Relaxed structures: amorphous Si44N32C24 at 2.489 g/cm³

A learned potential made each cell by melting and quenching, and DFT then relaxed it at 0 K.

A cell of the glass, at a fixed density (24 C, 32 N and 44 Si atoms), relaxed in r2SCAN+rVV10:
100
Lattice="10.9579 0 0 0 10.9579 0 0 0 10.9579" pbc="T T T"
Si 0.189 7.85 0.093
C 9.58 7.041 0.251
Si 0.888 4.679 0.408
Si 3.912 9.33 0.416
N 7.55 0.475 0.505
Si 6.283 7.459 0.491
Si 8.248 9.785 0.556
Si 3.797 3 0.724
N 3.189 1.271 0.767
N 7.364 8.497 1.25
Si 3.399 5.994 1.294
C 9.644 2.327 1.369
C 2.524 4.281 1.46
N 0.764 8.795 1.464
Si 0.282 10.565 1.454
C 5.322 6.303 1.641
N 5.325 3.238 1.831
Si 6.307 4.708 1.811
Si 8.439 1.141 1.86
Si 9.326 6.344 1.939
N 9.442 10.347 1.893
C 8.022 4.97 2.002
C 10.814 5.091 2.033
C 3.538 9.359 2.174
Si 3.158 0.352 2.269
Si 9.421 3.81 2.346
N 2.356 6.65 2.614
N 1.409 0.208 2.738
Si 1.966 8.352 2.712
Si 1.473 5.067 2.94
C 5.675 7.148 2.94
Si 7.313 8.011 2.943
N 9.027 7.603 3.133
N 4.568 0.87 3.246
N 7.454 1.669 3.24
Si 5.753 2.189 3.173
Si 4.658 8.487 3.44
Si 9.249 9.376 3.479
N 7.51 9.502 3.791
N 9.264 3.476 4.235
Si 0.983 10.539 4.344
N 1.779 8.902 4.373
N 1.097 4.476 4.678
C 10.239 10.213 4.664
Si 7.814 2.541 4.783
N 6.043 3.082 4.751
Si 4.616 0.151 4.896
C 4.931 9.265 5.051
Si 10.525 3.905 5.258
C 3.025 1.094 5.361
C 3.179 2.426 5.406
Si 6.875 9.779 5.36
N 1.717 0.596 5.592
N 6.095 0.391 5.768
Si 4.74 3.267 6.008
Si 1.972 3.658 6.072
Si 1.748 8.322 6.055
Si 9.933 9.626 6.346
N 3.109 7.223 6.42
N 8.156 2.012 6.486
N 0.097 8.056 6.624
C 8.135 9.353 6.617
Si 4.22 8.71 6.699
C 10.848 3.4 7.007
Si 6.572 1.363 7.116
C 3.391 4.307 7.15
Si 1.673 0.273 7.337
C 2.578 9.562 7.291
Si 9.669 1.783 7.52
N 5.282 2.471 7.451
C 10.704 0.057 7.598
Si 2.931 6.032 7.716
N 5.592 8.684 7.873
Si 0.004 7.237 8.159
Si 7.329 9.654 8.15
N 6.829 0.372 8.495
Si 3.832 2.794 8.518
N 9.612 6.058 8.515
N 2.535 1.376 8.595
Si 10.85 4.597 8.566
C 1.256 5.87 8.616
Si 2.379 8.804 8.98
C 3.541 7.068 9.212
Si 5.313 7.703 9.206
N 9.122 1.881 9.268
Si 10.51 10.228 9.32
C 0.52 8.574 9.397
C 8.667 9.839 9.689
Si 7.958 0.656 9.759
Si 8.589 6.633 9.784
N 6.862 6.879 9.859
N 4.071 3.309 10.073
N 0.074 3.702 10.114
C 1.609 5.965 10.13
N 2.902 9.965 10.204
Si 2.278 0.686 10.253
C 2.872 6.488 10.428
Si 10.282 2.173 10.636
C 0.394 0.465 10.674
N 5.194 8.56 10.717

A cell of the glass, at a fixed density (24 C, 32 N and 44 Si atoms), relaxed in r2SCAN+rVV10:
100
Lattice="10.9579 0 0 0 10.9579 0 0 0 10.9579" pbc="T T T"
Si 6.499 1.737 0.041
C 3.895 5.751 0.012
Si 1.38 1.621 0.099
N 7.838 6.547 0.087
C 8.035 10.262 0.2
C 4.139 4.387 0.336
N 4.988 9.883 0.3
C 9.179 0.047 0.514
Si 1.761 9.574 0.547
Si 4.494 8.358 1.008
Si 6.408 10.569 1.053
C 10.221 4.587 1.23
C 9.01 4.477 1.399
N 2.789 8.43 1.443
Si 0.943 5.208 1.512
N 0.429 1.59 1.633
N 6.242 2.507 1.636
Si 7.807 5.811 1.7
Si 5.281 3.961 1.753
Si 10.324 0.222 1.942
N 0.618 9.906 1.886
N 6.185 5.407 2.184
N 1.704 3.972 2.463
N 0.786 6.646 2.567
N 5.317 8.226 2.68
N 6.285 10.834 2.8
Si 2.384 7.426 2.865
Si 1.026 2.463 3.018
Si 5.25 6.531 3.14
N 8.594 6.513 3.129
Si 6.222 1.593 3.229
N 3.527 6.13 3.172
N 4.335 3.524 3.251
Si 2.929 4.505 3.55
Si 10.29 6.862 3.531
Si 0.723 9.291 3.475
N 9.712 0.198 3.694
C 4.458 2.161 3.701
N 10.207 8.571 3.807
Si 5.995 9.434 3.855
Si 2.955 1.203 4.116
N 10.65 2.913 4.1
N 7.558 8.835 4.373
Si 9.343 1.769 4.495
N 7.531 1.955 4.464
C 2.083 8.546 4.491
Si 9.089 9.633 4.522
Si 7.809 7.067 4.633
C 6.083 6.437 4.832
N 2.055 4.383 5.05
Si 0.246 4.285 5.195
C 10.593 6.148 5.207
N 5.037 9.795 5.375
Si 3.239 9.899 5.383
C 5.357 5.878 5.76
C 9.193 6.516 5.988
Si 1.176 6.996 6.142
Si 7.429 2.084 6.289
N 9.348 9.587 6.263
C 9.343 1.6 6.383
Si 2.714 4.947 6.612
C 4.609 5.214 6.625
C 10.446 3.847 6.773
N 6.117 1.112 7.049
C 10.353 2.483 7.01
Si 8.951 4.899 7.077
Si 9.522 8.038 7.148
Si 5.537 10.357 7.08
Si 9.759 0.003 7.19
C 7.455 3.731 7.186
C 2.927 9.849 7.406
N 0.491 0.001 7.632
C 0.399 7.894 7.64
Si 5.747 4.231 7.776
Si 0.722 1.671 8.134
Si 2.759 2.913 8.072
C 3.96 10.389 8.139
Si 4.997 2.036 8.171
C 6.591 9.252 8.17
Si 1.256 9.5 8.208
N 8.984 0.143 8.709
C 6.96 7.971 8.687
C 8.494 8 8.782
N 9.03 5.132 8.863
Si 7.795 3.922 9.134
Si 8.018 9.803 9.223
N 6.329 4.914 9.298
Si 0.558 7.309 9.523
N 0.1 1.735 9.806
Si 9.169 6.607 9.844
N 5.137 1.403 9.859
Si 9.392 1.209 10.017
Si 6.34 6.526 10.018
N 1.152 8.95 9.959
N 7.951 2.417 10.111
Si 4.097 10.918 10.095
Si 2.731 3.48 10.408
Si 2.034 5.71 10.502
N 2.472 0.153 10.913
C 4.811 6.874 10.953

A cell of the glass, at a fixed density (24 C, 32 N and 44 Si atoms), relaxed in r2SCAN+rVV10:
100
Lattice="10.9579 0 0 0 10.9579 0 0 0 10.9579" pbc="T T T"
Si 8.991 1.928 0.034
Si 2.897 9.516 0.166
N 0.114 7.101 0.283
Si 6.08 8.717 0.396
N 9.812 0.454 0.596
Si 5.467 2.525 0.614
C 3.696 2.723 0.816
N 2.318 0.037 0.911
C 3.486 6.002 1.008
N 7.465 9.666 1.022
C 7.412 5.333 1.064
N 9.041 2.899 1.447
C 1.496 4.927 1.403
C 8.17 6.468 1.499
Si 10.77 3.211 1.626
Si 3.165 4.25 1.669
Si 10.07 6.491 1.663
N 2.728 8.649 1.665
N 5.599 7.863 1.811
Si 7.772 3.785 2.104
Si 3.893 7.457 2.139
C 0.179 4.949 2.151
Si 10.146 0.262 2.322
N 6.246 2.796 2.32
Si 1.935 9.968 2.519
Si 7.129 7.501 2.671
Si 7.831 10.354 2.67
C 0.22 1.804 2.826
N 0.131 9.849 2.875
Si 6.134 1.127 3.151
N 10.433 7.142 3.241
N 3.7 4.408 3.372
N 8.081 4.279 3.67
C 7.998 8.866 3.745
Si 4.914 3.282 3.844
C 0.999 1.796 3.895
Si -0.001 5.607 3.917
N 3.578 7.249 3.877
C 4.67 1.5 4.027
Si 10.038 8.656 3.972
N 6.558 6.742 4.145
N 2.876 10.078 4.098
Si 3.146 5.685 4.514
Si 6.982 5.179 4.646
N 1.45 5.567 4.834
Si 3.305 0.659 4.927
Si 3.638 8.682 4.883
C 1.737 1.732 4.989
Si 9.291 4.283 5.002
N 5.682 4.136 5.181
Si 6.806 8.173 5.205
N 5.277 9.127 5.397
N 10.37 8.613 5.593
N 8.114 5.228 5.887
Si 9.62 2.37 6.332
C 3.486 5.414 6.429
Si 1.485 4.899 6.464
N 3.865 0.396 6.602
Si 0.99 2.589 6.572
Si 4.986 4.37 6.774
C 7.183 7.69 6.943
C 3.22 8.516 6.947
Si 4.696 9.84 6.908
Si 10.388 8.803 7.197
Si 7.814 6.028 7.311
Si 3.562 6.829 7.609
N 4.952 2.946 7.789
Si 3.723 1.587 7.913
N 6.238 5.25 8.032
Si 1.665 8.978 8.013
C 1.946 2.15 8.143
Si 10.857 5.735 8.198
N 5.806 10.053 8.225
Si 8.84 3.499 8.264
N 9.133 5.354 8.286
N 0.252 7.5 8.344
Si 7.103 8.82 8.333
C 9.005 9.241 8.469
Si 6.379 3.548 8.743
N 3.806 0.773 9.441
C 3.965 6.456 9.438
C 1.604 2.19 9.482
N 0.572 4.899 9.571
Si 5.856 6.355 9.588
N 9.621 2.813 9.666
C 9.529 9.239 9.742
Si 5.149 10.758 9.72
N 6.634 7.912 9.826
N 1.802 9.012 9.801
Si 0.168 8.294 10.011
Si 0.264 3.267 10.141
C 7.554 0.968 10.458
C 6.11 3.887 10.544
C 3.146 6.238 10.536
C 6.217 1.016 10.621
Si 2.783 1.444 10.803
Si 1.312 5.849 10.802
N 4.625 9.519 10.781
C 6.452 5.19 10.948
Si 8.606 10.359 10.852

A cell of the glass, at a fixed density (24 C, 32 N and 44 Si atoms), relaxed in r2SCAN+rVV10:
100
Lattice="10.9579 0 0 0 10.9579 0 0 0 10.9579" pbc="T T T"
Si 0.568 5.711 0.174
N 0.142 9.562 0.244
N 9.027 0.88 0.331
Si 9.991 2.395 0.389
N 7.293 5.631 0.65
C 3.247 4.701 0.658
N 4.172 10.589 0.745
N 0.391 1.36 0.809
C 1.769 1.379 1.035
N 5.824 3.573 1.037
Si 8.557 6.76 1
Si 0.818 8.141 1.096
Si 10.389 10.916 1.132
C 1.923 4.841 1.289
C 9.983 5.37 1.264
C 9.364 3.861 1.43
Si 7.389 4.193 1.553
Si 2.776 10.875 1.633
Si 2.007 2.927 1.932
Si 4.538 4.347 1.938
C 2.281 8.98 1.946
C 7.679 7.525 2.421
C 10.827 7.723 2.629
N 3.585 3.109 2.72
N 4.699 5.963 2.7
C 1.812 5.416 2.862
Si 10.776 5.931 2.931
Si 6.251 6.68 3.111
N 2.877 8.452 3.06
Si 9.886 3.234 3.191
N 7.047 4.288 3.315
C 10.509 10.731 3.253
C 0.758 2.755 3.388
Si 3.19 6.674 3.397
C 2.816 0.415 3.528
N 8.63 1.984 3.484
Si 10.464 8.925 3.814
N 7.545 10.258 3.885
Si 1.02 0.947 3.985
Si 3.878 1.95 4.002
Si 7.781 8.498 3.954
Si 8.933 0.408 4.138
Si 7.088 2.642 4.112
C 5.641 1.526 4.184
Si 5.968 10.766 4.181
Si 1.859 4.03 4.279
C 9.812 4.838 4.25
Si 3.182 9.768 4.309
N 4.867 9.53 4.594
Si 7.973 4.885 4.779
C 6.503 7.351 4.864
N 9.257 8.472 4.958
N 3.564 6.823 5.125
N 3.02 2.99 5.214
Si 4.931 7.982 5.523
N 7.685 3.313 5.606
C 7.413 6.35 5.619
N 1.36 4.967 5.723
N 2.373 9.51 5.808
N 8.974 0.67 5.879
C 0.993 1.095 5.879
Si 10.542 4.91 5.96
Si 8.72 7.383 6.307
Si 2.638 6.025 6.385
Si 1.978 2.421 6.471
Si 8.679 2.337 6.618
N 10.104 6.368 6.846
Si 1.568 10.68 6.79
N 10.037 3.496 6.997
N 4.544 8.414 7.169
Si 2.746 8.672 7.34
Si 8.653 10.591 7.315
N 1.841 7.201 7.351
C 7.839 8.741 7.561
N 3.57 5.236 7.703
N 1.706 3.045 8.032
C 7.946 1.27 8.089
Si 0.332 6.717 8.097
Si 5.927 8.654 8.264
C 1.862 9.929 8.38
Si 10.952 3.489 8.5
Si 6.327 0.916 8.692
Si 2.428 4.428 8.835
Si 4.839 5.667 8.79
C 9.737 10.362 8.863
N 10.65 7.996 8.975
Si 8.984 8.52 9.093
N 5.738 10.243 9.077
C 0.701 5.169 9.223
N 5.679 7.154 9.202
N 6.18 4.728 9.331
Si 0.357 9.571 9.374
Si 9.165 0.986 9.534
N 10.085 2.514 9.608
C 5.206 1.804 9.674
Si 6.93 6.219 10.053
N 8.276 7.397 10.244
Si 4.747 0.172 10.304
Si 5.316 3.5 10.304
C 3.599 4.413 10.278

A cell of the glass, at a fixed density (24 C, 32 N and 44 Si atoms), relaxed in r2SCAN+rVV10:
100
Lattice="10.9579 0 0 0 10.9579 0 0 0 10.9579" pbc="T T T"
Si 5.912 6.801 0.037
Si 3.82 7.976 0.024
Si 0.238 10.412 0.009
Si 9.956 6.212 0.154
C 5.603 1.512 0.342
Si 2.441 1.226 0.397
N 2.015 2.987 0.434
N 0.628 6.8 0.391
C 10.466 0.965 0.647
Si 7.061 2.728 0.657
Si 3.69 3.471 0.71
C 4.261 1.637 0.929
Si 0.449 3.706 0.866
C 10.5 2.132 1
N 0.494 9.412 1.402
N 9.029 6.275 1.64
Si 1.165 7.769 1.72
Si 7.262 5.949 1.789
C 3.116 7.767 1.845
N 2.181 0.508 1.939
Si 4.448 6.249 1.859
N 3.841 4.589 2.102
C 7.394 3.066 2.427
C 0.357 4.476 2.596
Si 3.644 0.985 2.67
Si 0.987 10.559 2.683
N 5.931 6.763 2.752
C 7.374 4.36 2.865
Si 10.117 5.881 3.004
N 0.337 7.182 3.178
Si 3.301 8.891 3.411
N 4.17 10.449 3.445
C 8.778 0.385 3.509
Si 3.105 3.982 3.591
C 1.238 4.246 3.616
Si 7.669 1.758 3.75
N 3.226 2.242 3.791
N 1.633 9.376 3.838
Si 8.273 9.755 3.834
N 6.623 9.371 3.892
Si 10.44 0.74 4.139
Si 5.935 7.778 4.117
N 9.335 8.557 4.319
Si 0.217 8.416 4.395
N 6.155 1.265 4.464
N 9.184 5.791 4.478
Si 5.553 10.6 4.484
N 4.232 7.88 4.568
Si 7.983 4.518 4.678
C 8.846 2.902 4.753
C 10.147 2.532 5.133
N 3.689 4.816 5.06
Si 8.659 7.238 5.245
Si 2.329 1.868 5.352
Si 0.817 3.767 5.44
N 6.943 7.206 5.377
Si 3.889 6.511 5.657
Si 5.328 1.707 5.989
Si 0.479 10.742 5.977
C 6.904 4.489 6.222
C 0.332 8.817 6.261
C 5.098 10.754 6.278
N 3.661 2.174 6.385
Si 4.119 3.827 6.542
N 2.434 6.863 6.549
C 5.882 3.366 6.58
Si 6.164 6.214 6.583
C 9.178 7.471 6.959
C 4.19 10.189 7.022
Si 9.994 2.111 7.086
Si 1.787 5.314 7.206
Si 1.901 8.366 7.248
C 10.183 8.364 7.214
N 10.469 0.434 7.288
C 3.228 9.627 7.73
C 8.25 2.051 7.819
N 3.343 4.713 7.801
Si 7.462 3.76 7.902
N 10.918 3.065 8.048
N 6.683 6.63 8.231
N 8.833 4.862 8.408
Si 8.433 6.527 8.399
Si 9.473 10.868 8.526
C 7.983 0.951 8.616
N 0.81 5.584 8.619
Si 10.458 4.412 8.913
C 1.308 8.318 9.032
Si 10.449 8.393 9.051
Si 4.091 5.333 9.255
C 5.889 5.942 9.303
Si 2.621 9.564 9.533
N 9.399 7.157 9.734
Si 1.48 6.682 9.805
N 10.039 9.91 9.779
Si 6.258 4.143 9.914
N 3.149 6.521 10.079
Si 6.93 1.069 10.215
N 1.793 0 10.258
N 4.512 4.01 10.275
N 10.393 4.556 10.671

A cell of the glass, at a fixed density (24 C, 32 N and 44 Si atoms), relaxed in r2SCAN+rVV10:
100
Lattice="10.9579 0 0 0 10.9579 0 0 0 10.9579" pbc="T T T"
N 5.437 3.985 0.146
C 9.053 7.622 0.165
N 7.209 1.51 0.323
Si 10.845 8.125 0.293
N 7.945 4.559 0.519
Si 6.19 5.506 0.49
C 6.572 9.141 0.471
N 1.18 7.017 0.61
Si 8.849 1.142 0.822
N 10.472 4.885 0.796
N 3.193 2.199 0.883
Si 1.298 5.303 0.948
N 5.227 8.652 0.883
N 9.052 10.466 1.229
Si 8.19 8.933 1.388
Si 2.089 8.339 1.457
Si 9.248 3.975 1.618
N 0.46 9.169 1.588
N 9.25 2.332 2.06
C 5.785 6.21 2.116
Si 2.618 1.904 2.407
Si 5.051 7.877 2.427
Si 10.15 9.925 2.53
N 1.834 5.171 2.821
N 2.474 0.287 2.939
C 3.15 7.834 2.894
N 0.932 2.505 2.991
N 8.833 8.77 3.014
C 8.975 4.901 3.247
Si 10.321 1.884 3.429
C 3.264 10.472 3.549
Si 5.533 5.328 3.604
N 10.359 0.144 3.725
N 3.347 2.887 3.772
Si 5.125 10.543 3.818
Si 1.78 3.709 3.863
Si 2.618 6.364 3.926
C 5.914 8.834 3.92
N 6.174 3.85 4.116
N 8.75 5.559 4.176
Si 7.791 8.958 4.377
C 5.683 1.029 4.593
Si 4.838 2.656 4.648
Si 2.617 8.935 4.554
C 4.46 6.136 4.908
C 9.592 2.168 5.226
Si 4.736 8.111 5.345
Si 9.907 0.322 5.459
N 1.11 3.941 5.453
N 8.086 7.814 5.676
C 8.128 10.338 5.674
Si 6.932 3.724 5.757
Si 7.002 0.871 5.889
Si 8.56 6.224 5.877
C 8.218 2.431 6.015
Si 0.99 5.647 5.988
Si 0.144 2.64 6.3
C 5.175 3.305 6.435
N 10.156 5.872 6.39
N 0.451 0.777 6.468
Si 4.949 5.173 6.493
C 7.128 5.357 6.679
Si 7.408 8.892 6.889
C 5.44 8.56 7.147
C 6.107 0.638 7.574
N 3.113 0.032 7.808
Si 1.419 0.243 7.776
N 1.241 5.808 7.843
C 10.518 3.333 7.949
N 4.175 5.778 7.897
Si 4.757 10.306 7.893
Si 8.751 2.451 7.963
Si 10.48 5.179 7.966
Si 5.545 2.425 8.069
N 8.933 0.863 8.449
Si 7.456 5.183 8.531
N 7.866 9.098 8.543
Si 4.988 7.173 8.571
N 0.661 9.695 8.635
Si 1.481 3.183 8.683
Si 7.578 10.914 8.7
C 7.165 3.329 8.834
Si 2.707 5.911 8.927
N 9.178 5.585 9.062
N 4.293 2.335 9.327
C 1.47 1.28 9.408
Si 3.368 0.862 9.452
N 3.577 7.525 9.552
C 0.366 9.061 9.571
C 6.514 6.517 9.671
C 4.559 10.442 9.912
Si 7.544 8.099 9.951
C 0.383 1.299 10.238
C 2.338 4.551 10.299
Si 6.876 3.111 10.64
Si 6.348 10.873 10.602
N 10.294 1.435 10.783
Si 3.806 3.327 10.755
Si 9.232 5.737 10.782
Si 3.84 8.847 10.756
